Relaxed structures from a DFT study of Sc at the Σ5 (210)[001] symmetric tilt grain boundary in fcc Cu

They can include metastable forms and reference structures, such as a clean host or a free molecule. Learned potentials proposed many of the starting structures, and made any amorphous part.

A periodic cell (Cu179Sc), relaxed in r2SCAN with the first 30 atoms held:
180
Lattice="10.727 0 0 3.5757 7.9954 0 0 0 24.6857" pbc="T T T"
Cu 2.682 3.903 0
Cu 6.257 3.903 0
Cu 9.833 3.903 0
Cu 4.47 7.901 0
Cu 8.045 7.901 0
Cu 11.621 7.901 0
Cu 4.47 2.358 1.133
Cu 8.045 2.358 1.133
Cu 11.621 2.358 1.133
Cu 6.257 6.355 1.133
Cu 9.833 6.355 1.133
Cu 13.409 6.355 1.133
Cu 2.682 0.771 1.672
Cu 6.257 0.771 1.672
Cu 9.833 0.771 1.672
Cu 4.47 4.769 1.672
Cu 8.045 4.769 1.672
Cu 11.621 4.769 1.672
Cu 2.682 0.771 23.013
Cu 6.257 0.771 23.013
Cu 9.833 0.771 23.013
Cu 4.47 4.769 23.013
Cu 8.045 4.769 23.013
Cu 11.621 4.769 23.013
Cu 4.47 2.358 23.553
Cu 8.045 2.358 23.553
Cu 11.621 2.358 23.553
Cu 6.257 6.355 23.553
Cu 9.833 6.355 23.553
Cu 13.409 6.355 23.553
Cu 2.687 3.198 2.554
Cu 6.257 3.2 2.554
Cu 9.829 3.195 2.555
Cu 4.469 7.199 2.56
Cu 8.041 7.194 2.552
Cu 11.627 7.19 2.556
Cu 8.041 1.548 3.395
Cu 0.892 1.554 3.403
Cu 4.475 1.553 3.394
Cu 2.687 5.554 3.397
Cu 6.256 5.558 3.396
Cu 9.828 5.551 3.394
Cu 4.477 3.968 4.146
Cu 8.038 3.965 4.142
Cu 11.621 3.975 4.112
Cu 9.834 7.949 4.131
Cu 6.257 7.969 4.154
Cu 13.408 7.962 4.159
Cu 2.695 2.367 4.946
Cu 9.816 2.363 4.948
Cu 6.26 2.362 4.956
Cu 11.617 6.349 4.964
Cu 4.474 6.368 4.961
Cu 8.045 6.356 4.955
Cu 4.508 0.74 5.75
Cu 8.01 0.732 5.756
Cu 0.887 0.768 5.793
Cu 2.692 4.758 5.759
Cu 6.262 4.75 5.769
Cu 9.818 4.754 5.757
Cu 4.489 3.143 6.543
Cu 8.029 3.148 6.548
Cu 11.619 3.179 6.472
Cu 6.268 7.16 6.538
Cu 9.833 7.14 6.562
Cu 13.397 7.135 6.553
Cu 2.739 1.528 7.315
Cu 9.771 1.518 7.32
Cu 4.508 5.538 7.344
Cu 6.259 1.547 7.384
Cu 11.611 5.523 7.381
Cu 8.018 5.567 7.355
Cu 2.743 4.007 8.143
Cu 9.765 4.009 8.146
Cu 6.262 3.937 8.19
Cu 4.475 7.88 8.161
Cu 8.049 7.943 8.184
Cu 11.609 7.93 8.193
Cu 6.271 6.35 8.941
Cu 13.41 6.366 8.937
Cu 4.436 2.371 8.95
Cu 8.078 2.367 8.954
Sc 11.617 2.382 8.959
Cu 9.816 6.379 8.958
Cu 2.729 0.679 9.824
Cu 6.252 0.743 9.782
Cu 9.783 0.672 9.836
Cu 4.469 4.736 9.789
Cu 8.043 4.73 9.793
Cu 11.619 4.827 9.814
Cu 6.249 3.183 10.664
Cu 4.482 7.167 10.656
Cu 8.071 7.154 10.708
Cu 11.575 7.179 10.744
Cu 2.713 3.189 10.784
Cu 9.803 3.163 10.793
Cu 4.49 1.587 11.231
Cu 8.007 1.599 11.237
Cu 2.696 5.614 11.227
Cu 6.259 5.59 11.225
Cu 9.812 5.558 11.239
Cu 0.903 1.509 11.314
Cu 2.704 0.044 12.38
Cu 9.817 0.047 12.379
Cu 6.242 0.055 12.376
Cu 11.627 4.039 12.362
Cu 4.506 4.082 12.384
Cu 7.996 4.066 12.39
Cu 4.473 1.621 13.497
Cu 8.034 1.615 13.501
Cu 2.682 5.614 13.492
Cu 6.254 5.633 13.497
Cu 9.829 5.609 13.498
Cu 0.891 1.633 13.555
Cu 2.695 3.21 14.039
Cu 9.816 3.206 14.04
Cu 4.464 7.211 14.039
Cu 8.05 7.204 14.05
Cu 11.613 7.196 14.036
Cu 6.252 3.209 14.062
Cu 2.689 0.772 14.933
Cu 6.255 0.769 14.931
Cu 9.82 0.768 14.932
Cu 4.471 4.775 14.931
Cu 8.036 4.772 14.931
Cu 11.621 4.759 14.918
Cu 4.468 2.407 15.771
Cu 8.041 2.408 15.772
Cu 11.619 2.417 15.792
Cu 6.254 6.408 15.77
Cu 9.832 6.402 15.765
Cu 13.405 6.402 15.763
Cu 2.684 3.987 16.521
Cu 6.254 3.987 16.526
Cu 9.828 3.989 16.518
Cu 4.467 7.986 16.519
Cu 8.045 7.982 16.523
Cu 11.617 7.98 16.518
Cu 2.682 1.586 17.334
Cu 6.257 1.585 17.331
Cu 9.829 1.585 17.331
Cu 4.468 5.586 17.329
Cu 8.043 5.584 17.331
Cu 11.62 5.58 17.325
Cu 4.469 3.19 18.145
Cu 8.044 3.19 18.145
Cu 11.619 3.192 18.148
Cu 6.257 7.188 18.143
Cu 9.833 7.185 18.142
Cu 13.406 7.185 18.141
Cu 0.892 0.786 18.916
Cu 4.47 0.786 18.917
Cu 8.044 0.785 18.915
Cu 2.682 4.785 18.916
Cu 6.256 4.785 18.917
Cu 9.832 4.783 18.916
Cu 2.681 2.39 19.73
Cu 6.257 2.39 19.73
Cu 9.832 2.39 19.73
Cu 4.469 6.389 19.728
Cu 8.045 6.388 19.729
Cu 11.619 6.386 19.727
Cu 4.469 3.988 20.539
Cu 8.044 3.988 20.54
Cu 11.621 3.988 20.539
Cu 6.258 7.986 20.538
Cu 9.833 7.985 20.538
Cu 13.408 7.985 20.537
Cu 0.893 1.569 21.288
Cu 4.47 1.57 21.289
Cu 8.046 1.569 21.288
Cu 2.682 5.567 21.287
Cu 6.258 5.567 21.288
Cu 9.833 5.566 21.288
Cu 2.681 3.208 22.13
Cu 6.258 3.208 22.129
Cu 9.833 3.207 22.13
Cu 4.47 7.205 22.129
Cu 8.046 7.205 22.129
Cu 11.621 7.204 22.128

A slab (Cu180Sc), relaxed in r2SCAN with the first 30 atoms held:
181
Lattice="10.727 0 0 3.5757 7.9954 0 0 0 36.25" pbc="T T F"
Cu 2.678 0.809 16.051
Cu 6.254 0.809 16.051
Cu 9.829 0.809 16.051
Cu 4.466 4.806 16.051
Cu 8.042 4.806 16.051
Cu 11.617 4.806 16.051
Cu 4.466 2.399 16.594
Cu 8.042 2.399 16.594
Cu 11.617 2.399 16.594
Cu 6.254 6.396 16.594
Cu 9.829 6.396 16.594
Cu 13.405 6.396 16.594
Cu 2.678 3.949 17.728
Cu 6.254 3.949 17.728
Cu 9.829 3.949 17.728
Cu 4.466 7.947 17.728
Cu 8.042 7.947 17.728
Cu 11.617 7.947 17.728
Cu 4.466 2.401 18.861
Cu 8.042 2.401 18.861
Cu 11.617 2.401 18.861
Cu 6.254 6.399 18.861
Cu 9.829 6.399 18.861
Cu 13.405 6.399 18.861
Cu 2.678 0.811 19.405
Cu 6.254 0.811 19.405
Cu 9.829 0.811 19.405
Cu 4.466 4.809 19.405
Cu 8.042 4.809 19.405
Cu 11.617 4.809 19.405
Cu 0.888 1.622 6.49
Cu 4.464 1.622 6.488
Cu 8.038 1.621 6.488
Cu 2.675 5.619 6.489
Cu 6.251 5.619 6.488
Cu 9.827 5.62 6.489
Cu 2.676 3.203 7.163
Cu 6.251 3.203 7.162
Cu 9.826 3.203 7.163
Cu 4.463 7.201 7.162
Cu 8.039 7.201 7.162
Cu 11.614 7.201 7.163
Cu 2.676 0.788 7.911
Cu 6.251 0.787 7.91
Cu 9.826 0.788 7.911
Cu 4.464 4.786 7.911
Cu 8.039 4.785 7.911
Cu 11.614 4.785 7.912
Cu 4.464 2.422 8.766
Cu 8.039 2.421 8.766
Cu 11.615 2.422 8.766
Cu 6.252 6.419 8.765
Cu 9.827 6.419 8.767
Cu 13.403 6.419 8.766
Cu 0.888 0.017 9.559
Cu 4.464 0.017 9.559
Cu 8.039 0.017 9.56
Cu 2.677 4.015 9.56
Cu 6.252 4.015 9.559
Cu 9.827 4.015 9.56
Cu 2.677 1.606 10.349
Cu 6.253 1.606 10.348
Cu 9.828 1.606 10.349
Cu 4.465 5.604 10.349
Cu 8.04 5.604 10.349
Cu 11.616 5.604 10.35
Cu 4.465 3.206 11.157
Cu 8.04 3.206 11.157
Cu 11.617 3.206 11.157
Cu 6.253 7.204 11.157
Cu 9.828 7.204 11.158
Cu 13.404 7.204 11.157
Cu 0.889 0.811 11.951
Cu 4.465 0.811 11.952
Cu 8.04 0.811 11.952
Cu 2.677 4.809 11.952
Cu 6.253 4.809 11.952
Cu 9.828 4.809 11.952
Cu 2.677 2.417 12.756
Cu 6.253 2.417 12.755
Cu 9.828 2.417 12.756
Cu 4.465 6.415 12.756
Cu 8.04 6.414 12.756
Cu 11.616 6.415 12.756
Cu 2.677 0.018 13.563
Cu 6.253 0.017 13.565
Cu 9.828 0.017 13.564
Cu 4.465 4.015 13.564
Cu 8.04 4.015 13.563
Cu 11.616 4.015 13.563
Cu 0.889 1.602 14.326
Cu 4.466 1.602 14.327
Cu 8.04 1.602 14.327
Cu 2.677 5.599 14.327
Cu 6.253 5.599 14.327
Cu 9.829 5.599 14.327
Cu 2.678 3.241 15.161
Cu 6.254 3.241 15.16
Cu 9.829 3.241 15.161
Cu 4.466 7.239 15.163
Cu 8.041 7.239 15.162
Cu 11.617 7.239 15.162
Cu 2.678 3.241 20.292
Cu 6.254 3.242 20.288
Cu 9.829 3.241 20.292
Cu 4.466 7.24 20.291
Cu 8.042 7.24 20.291
Cu 11.617 7.24 20.292
Cu 0.889 1.602 21.135
Cu 4.466 1.601 21.135
Cu 8.042 1.603 21.135
Cu 2.678 5.6 21.131
Cu 6.254 5.599 21.13
Cu 9.829 5.599 21.132
Cu 2.678 0.019 21.885
Cu 6.253 0.02 21.887
Cu 9.829 0.02 21.885
Cu 4.465 4.016 21.887
Cu 8.041 4.015 21.888
Cu 11.616 4.016 21.886
Cu 2.677 2.417 22.702
Cu 6.252 2.418 22.696
Cu 9.828 2.419 22.704
Cu 4.465 6.418 22.697
Cu 8.04 6.418 22.695
Cu 11.615 6.417 22.697
Cu 0.89 0.811 23.513
Cu 4.462 0.81 23.514
Cu 8.04 0.813 23.511
Cu 2.675 4.809 23.503
Cu 6.254 4.808 23.501
Cu 9.827 4.81 23.508
Cu 4.464 3.208 24.292
Cu 8.039 3.209 24.299
Cu 11.616 3.212 24.293
Cu 6.251 7.206 24.291
Cu 9.826 7.213 24.292
Cu 13.404 7.212 24.288
Cu 2.677 1.607 25.106
Cu 6.249 1.607 25.103
Cu 9.83 1.61 25.107
Cu 4.463 5.608 25.089
Cu 8.04 5.612 25.094
Cu 11.617 5.614 25.094
Cu 0.893 0.004 25.913
Cu 4.46 0.007 25.913
Cu 8.039 0.015 25.908
Cu 2.682 4.003 25.896
Cu 6.243 4.009 25.888
Cu 9.831 4.007 25.904
Cu 4.458 2.413 26.706
Cu 8.037 2.41 26.705
Cu 11.622 2.414 26.695
Cu 6.24 6.41 26.696
Cu 9.826 6.432 26.686
Cu 13.413 6.42 26.679
Cu 2.68 0.82 27.502
Cu 6.242 0.808 27.54
Cu 9.829 0.815 27.493
Cu 4.448 4.84 27.492
Cu 8.035 4.824 27.467
Cu 11.633 4.832 27.462
Cu 2.655 3.209 28.332
Cu 6.248 3.244 28.257
Cu 9.847 3.173 28.315
Cu 8.045 7.185 28.349
Cu 11.605 7.206 28.339
Cu 4.465 7.19 28.371
Cu 9.838 5.566 29.022
Cu 0.896 1.605 29.102
Cu 4.435 1.635 29.149
Cu 8.057 1.636 29.145
Cu 2.655 5.629 29.094
Cu 6.26 5.609 29.126
Cu 2.706 0.025 29.791
Cu 9.798 0.037 29.783
Cu 4.421 4.046 29.789
Cu 8.094 4.046 29.788
Cu 11.599 4.044 29.762
Sc 9.821 7.929 30.202
Cu 6.253 2.608 30.529

A slab (Cu179Sc), relaxed in r2SCAN with the first 30 atoms held:
180
Lattice="10.727 0 0 3.5757 7.9954 0 0 0 36.25" pbc="T T F"
Cu 2.678 0.809 16.051
Cu 6.254 0.809 16.051
Cu 9.829 0.809 16.051
Cu 4.466 4.806 16.051
Cu 8.042 4.806 16.051
Cu 11.617 4.806 16.051
Cu 4.466 2.399 16.594
Cu 8.042 2.399 16.594
Cu 11.617 2.399 16.594
Cu 6.254 6.396 16.594
Cu 9.829 6.396 16.594
Cu 13.405 6.396 16.594
Cu 2.678 3.949 17.728
Cu 6.254 3.949 17.728
Cu 9.829 3.949 17.728
Cu 4.466 7.947 17.728
Cu 8.042 7.947 17.728
Cu 11.617 7.947 17.728
Cu 4.466 2.401 18.861
Cu 8.042 2.401 18.861
Cu 11.617 2.401 18.861
Cu 6.254 6.399 18.861
Cu 9.829 6.399 18.861
Cu 13.405 6.399 18.861
Cu 2.678 0.811 19.405
Cu 6.254 0.811 19.405
Cu 9.829 0.811 19.405
Cu 4.466 4.809 19.405
Cu 8.042 4.809 19.405
Cu 11.617 4.809 19.405
Cu 0.888 1.621 6.488
Cu 4.463 1.621 6.488
Cu 8.039 1.621 6.489
Cu 2.676 5.619 6.489
Cu 6.251 5.619 6.488
Cu 9.826 5.619 6.489
Cu 2.675 3.203 7.162
Cu 6.251 3.203 7.162
Cu 9.827 3.203 7.162
Cu 4.463 7.201 7.162
Cu 8.039 7.201 7.162
Cu 11.614 7.201 7.162
Cu 2.675 0.787 7.91
Cu 6.251 0.787 7.911
Cu 9.827 0.787 7.911
Cu 4.463 4.785 7.911
Cu 8.039 4.785 7.911
Cu 11.615 4.785 7.911
Cu 4.463 2.421 8.766
Cu 8.039 2.421 8.766
Cu 11.615 2.421 8.765
Cu 6.251 6.419 8.766
Cu 9.827 6.419 8.766
Cu 13.403 6.419 8.766
Cu 0.888 0.017 9.559
Cu 4.464 0.017 9.559
Cu 8.04 0.017 9.559
Cu 2.676 4.015 9.559
Cu 6.252 4.014 9.559
Cu 9.827 4.014 9.559
Cu 2.677 1.606 10.348
Cu 6.252 1.606 10.349
Cu 9.828 1.606 10.349
Cu 4.465 5.604 10.349
Cu 8.04 5.604 10.349
Cu 11.616 5.604 10.35
Cu 4.465 3.206 11.157
Cu 8.041 3.206 11.157
Cu 11.617 3.206 11.157
Cu 6.253 7.204 11.157
Cu 9.829 7.204 11.157
Cu 13.404 7.204 11.157
Cu 0.89 0.811 11.952
Cu 4.465 0.811 11.952
Cu 8.04 0.811 11.952
Cu 2.677 4.809 11.952
Cu 6.253 4.809 11.952
Cu 9.828 4.809 11.951
Cu 2.677 2.416 12.755
Cu 6.253 2.417 12.756
Cu 9.828 2.416 12.755
Cu 4.465 6.414 12.756
Cu 8.04 6.414 12.756
Cu 11.616 6.415 12.756
Cu 2.677 0.017 13.565
Cu 6.253 0.017 13.564
Cu 9.829 0.017 13.564
Cu 4.465 4.015 13.564
Cu 8.041 4.015 13.563
Cu 11.616 4.015 13.563
Cu 0.89 1.602 14.327
Cu 4.465 1.602 14.327
Cu 8.041 1.602 14.326
Cu 2.677 5.599 14.327
Cu 6.253 5.599 14.327
Cu 9.829 5.599 14.326
Cu 2.678 3.241 15.161
Cu 6.254 3.241 15.162
Cu 9.83 3.241 15.161
Cu 4.466 7.238 15.162
Cu 8.042 7.238 15.161
Cu 11.617 7.239 15.162
Cu 2.678 3.242 20.289
Cu 6.254 3.241 20.291
Cu 9.83 3.241 20.292
Cu 4.466 7.239 20.292
Cu 8.041 7.238 20.293
Cu 11.618 7.238 20.294
Cu 0.891 1.6 21.134
Cu 4.466 1.601 21.135
Cu 8.04 1.602 21.132
Cu 2.677 5.599 21.133
Cu 6.253 5.599 21.133
Cu 9.831 5.6 21.133
Cu 2.677 0.017 21.888
Cu 6.252 0.017 21.886
Cu 9.83 0.018 21.886
Cu 4.464 4.015 21.886
Cu 8.041 4.016 21.884
Cu 11.618 4.015 21.885
Cu 2.677 2.417 22.696
Cu 6.251 2.419 22.7
Cu 9.829 2.418 22.698
Cu 4.464 6.415 22.701
Cu 8.039 6.414 22.7
Cu 11.618 6.416 22.704
Cu 0.888 0.809 23.512
Cu 4.463 0.808 23.511
Cu 8.04 0.811 23.505
Cu 2.679 4.805 23.51
Cu 6.248 4.809 23.508
Cu 9.829 4.807 23.505
Cu 4.461 3.21 24.293
Cu 8.039 3.215 24.288
Cu 11.619 3.209 24.289
Cu 6.25 7.208 24.297
Cu 9.828 7.207 24.293
Cu 13.405 7.205 24.293
Cu 2.675 1.605 25.099
Cu 6.254 1.611 25.096
Cu 9.826 1.612 25.094
Cu 4.461 5.606 25.107
Cu 8.039 5.612 25.099
Cu 11.619 5.599 25.101
Cu 0.882 0.009 25.913
Cu 4.465 0.01 25.915
Cu 8.044 0.001 25.895
Cu 2.671 3.994 25.921
Cu 6.25 4.01 25.904
Cu 9.833 4.005 25.9
Cu 4.463 2.416 26.689
Cu 8.042 2.423 26.685
Cu 11.611 2.417 26.689
Cu 6.243 6.427 26.699
Cu 9.844 6.411 26.688
Cu 13.393 6.405 26.696
Cu 2.67 0.812 27.523
Cu 6.278 0.81 27.473
Cu 9.803 0.817 27.476
Cu 4.447 4.809 27.489
Cu 8.047 4.845 27.473
Cu 11.62 4.816 27.506
Cu 6.286 3.198 28.309
Cu 9.79 3.221 28.325
Cu 2.676 3.148 28.404
Cu 4.465 7.184 28.351
Cu 8.031 7.198 28.352
Cu 11.62 7.184 28.362
Cu 0.808 1.634 29.063
Cu 4.533 1.636 29.063
Cu 8.046 1.612 29.101
Cu 2.682 5.589 29.107
Cu 6.246 5.603 29.07
Cu 9.823 5.621 29.101
Cu 6.232 0.038 29.775
Cu 9.852 0.02 29.778
Cu 4.508 4.014 29.775
Cu 11.587 4.008 29.779
Cu 8.021 4.056 29.771
Sc 2.668 0.106 30.12

A slab (Cu179Sc), relaxed in r2SCAN with the first 30 atoms held:
180
Lattice="10.727 0 0 3.5757 7.9954 0 0 0 36.25" pbc="T T F"
Cu 2.678 0.809 16.051
Cu 6.254 0.809 16.051
Cu 9.829 0.809 16.051
Cu 4.466 4.806 16.051
Cu 8.042 4.806 16.051
Cu 11.617 4.806 16.051
Cu 4.466 2.399 16.594
Cu 8.042 2.399 16.594
Cu 11.617 2.399 16.594
Cu 6.254 6.396 16.594
Cu 9.829 6.396 16.594
Cu 13.405 6.396 16.594
Cu 2.678 3.949 17.728
Cu 6.254 3.949 17.728
Cu 9.829 3.949 17.728
Cu 4.466 7.947 17.728
Cu 8.042 7.947 17.728
Cu 11.617 7.947 17.728
Cu 4.466 2.401 18.861
Cu 8.042 2.401 18.861
Cu 11.617 2.401 18.861
Cu 6.254 6.399 18.861
Cu 9.829 6.399 18.861
Cu 13.405 6.399 18.861
Cu 2.678 0.811 19.405
Cu 6.254 0.811 19.405
Cu 9.829 0.811 19.405
Cu 4.466 4.809 19.405
Cu 8.042 4.809 19.405
Cu 11.617 4.809 19.405
Cu 1.047 1.444 6.415
Cu 7.903 1.458 6.424
Cu 4.438 1.668 6.494
Cu 2.688 5.608 6.486
Cu 6.258 5.591 6.48
Cu 9.799 5.938 6.471
Sc 9.835 3.285 6.731
Cu 2.606 3.21 7.131
Cu 6.31 3.188 7.134
Cu 4.487 7.143 7.177
Cu 11.685 7.195 7.194
Cu 7.937 7.254 7.17
Cu 9.859 0.781 7.83
Cu 6.202 0.757 7.937
Cu 4.469 4.739 7.894
Cu 8.037 4.855 7.92
Cu 11.614 4.853 7.925
Cu 2.689 0.808 7.994
Cu 8.064 2.412 8.707
Cu 11.59 2.428 8.715
Cu 4.467 2.426 8.773
Cu 6.226 6.416 8.791
Cu 9.819 6.432 8.806
Cu 13.44 6.414 8.789
Cu 2.667 4 9.549
Cu 6.267 3.999 9.545
Cu 9.825 4.007 9.506
Cu 0.884 0.033 9.569
Cu 4.454 0.012 9.594
Cu 8.055 0.022 9.554
Cu 6.262 1.602 10.348
Cu 9.828 1.609 10.312
Cu 2.669 1.615 10.372
Cu 4.467 5.587 10.351
Cu 8.038 5.6 10.359
Cu 11.618 5.607 10.353
Cu 8.051 3.199 11.14
Cu 11.604 3.207 11.146
Cu 4.468 3.201 11.156
Cu 6.243 7.201 11.171
Cu 9.834 7.209 11.177
Cu 13.41 7.199 11.164
Cu 8.052 0.808 11.947
Cu 2.675 4.799 11.947
Cu 6.256 4.8 11.946
Cu 9.828 4.805 11.943
Cu 0.879 0.811 11.957
Cu 4.464 0.811 11.963
Cu 6.26 2.412 12.749
Cu 9.828 2.412 12.743
Cu 2.671 2.416 12.757
Cu 4.464 6.408 12.759
Cu 8.041 6.414 12.759
Cu 11.617 6.409 12.758
Cu 2.673 0.016 13.572
Cu 6.258 0.018 13.572
Cu 9.828 0.014 13.57
Cu 4.468 4.01 13.561
Cu 8.043 4.011 13.557
Cu 11.613 4.012 13.562
Cu 0.886 1.601 14.329
Cu 4.467 1.602 14.326
Cu 8.043 1.601 14.325
Cu 2.677 5.594 14.324
Cu 6.255 5.594 14.325
Cu 9.828 5.597 14.326
Cu 2.678 3.24 15.16
Cu 6.256 3.239 15.159
Cu 9.829 3.238 15.157
Cu 4.466 7.236 15.164
Cu 8.041 7.238 15.162
Cu 11.618 7.236 15.163
Cu 2.678 3.241 20.294
Cu 6.254 3.241 20.294
Cu 9.829 3.241 20.294
Cu 4.466 7.238 20.294
Cu 8.042 7.239 20.295
Cu 11.617 7.239 20.294
Cu 0.889 1.602 21.133
Cu 4.465 1.602 21.133
Cu 8.041 1.602 21.134
Cu 2.677 5.6 21.133
Cu 6.254 5.6 21.133
Cu 9.829 5.6 21.133
Cu 2.677 0.019 21.886
Cu 6.252 0.019 21.886
Cu 9.828 0.018 21.885
Cu 4.464 4.016 21.885
Cu 8.04 4.016 21.886
Cu 11.616 4.016 21.886
Cu 2.676 2.417 22.703
Cu 6.252 2.418 22.703
Cu 9.827 2.417 22.703
Cu 4.464 6.415 22.703
Cu 8.039 6.415 22.704
Cu 11.615 6.415 22.703
Cu 0.887 0.81 23.508
Cu 4.463 0.81 23.508
Cu 8.039 0.81 23.508
Cu 2.675 4.808 23.508
Cu 6.251 4.808 23.508
Cu 9.827 4.808 23.508
Cu 4.463 3.211 24.292
Cu 8.039 3.211 24.293
Cu 11.615 3.211 24.293
Cu 6.251 7.209 24.292
Cu 9.827 7.208 24.293
Cu 13.403 7.208 24.292
Cu 2.675 1.607 25.104
Cu 6.251 1.607 25.104
Cu 9.826 1.607 25.104
Cu 4.463 5.605 25.104
Cu 8.039 5.605 25.104
Cu 11.614 5.605 25.103
Cu 0.886 0.004 25.906
Cu 4.462 0.004 25.906
Cu 8.038 0.004 25.906
Cu 2.674 4.002 25.905
Cu 6.25 4.002 25.905
Cu 9.826 4.002 25.906
Cu 4.461 2.417 26.695
Cu 8.037 2.417 26.695
Cu 11.612 2.417 26.695
Cu 6.249 6.415 26.695
Cu 9.825 6.415 26.695
Cu 13.4 6.415 26.695
Cu 2.673 0.821 27.491
Cu 6.249 0.821 27.491
Cu 9.824 0.821 27.49
Cu 4.461 4.819 27.49
Cu 8.037 4.819 27.49
Cu 11.612 4.819 27.49
Cu 2.673 3.186 28.345
Cu 6.248 3.186 28.345
Cu 9.824 3.187 28.345
Cu 4.46 7.184 28.345
Cu 8.036 7.184 28.346
Cu 11.612 7.184 28.345
Cu 0.885 1.605 29.09
Cu 4.461 1.605 29.09
Cu 8.036 1.605 29.091
Cu 2.673 5.603 29.09
Cu 6.248 5.603 29.09
Cu 9.824 5.603 29.09
Cu 2.673 0.024 29.769
Cu 6.248 0.024 29.769
Cu 9.824 0.024 29.769
Cu 4.46 4.022 29.768
Cu 8.036 4.022 29.768
Cu 11.612 4.022 29.768
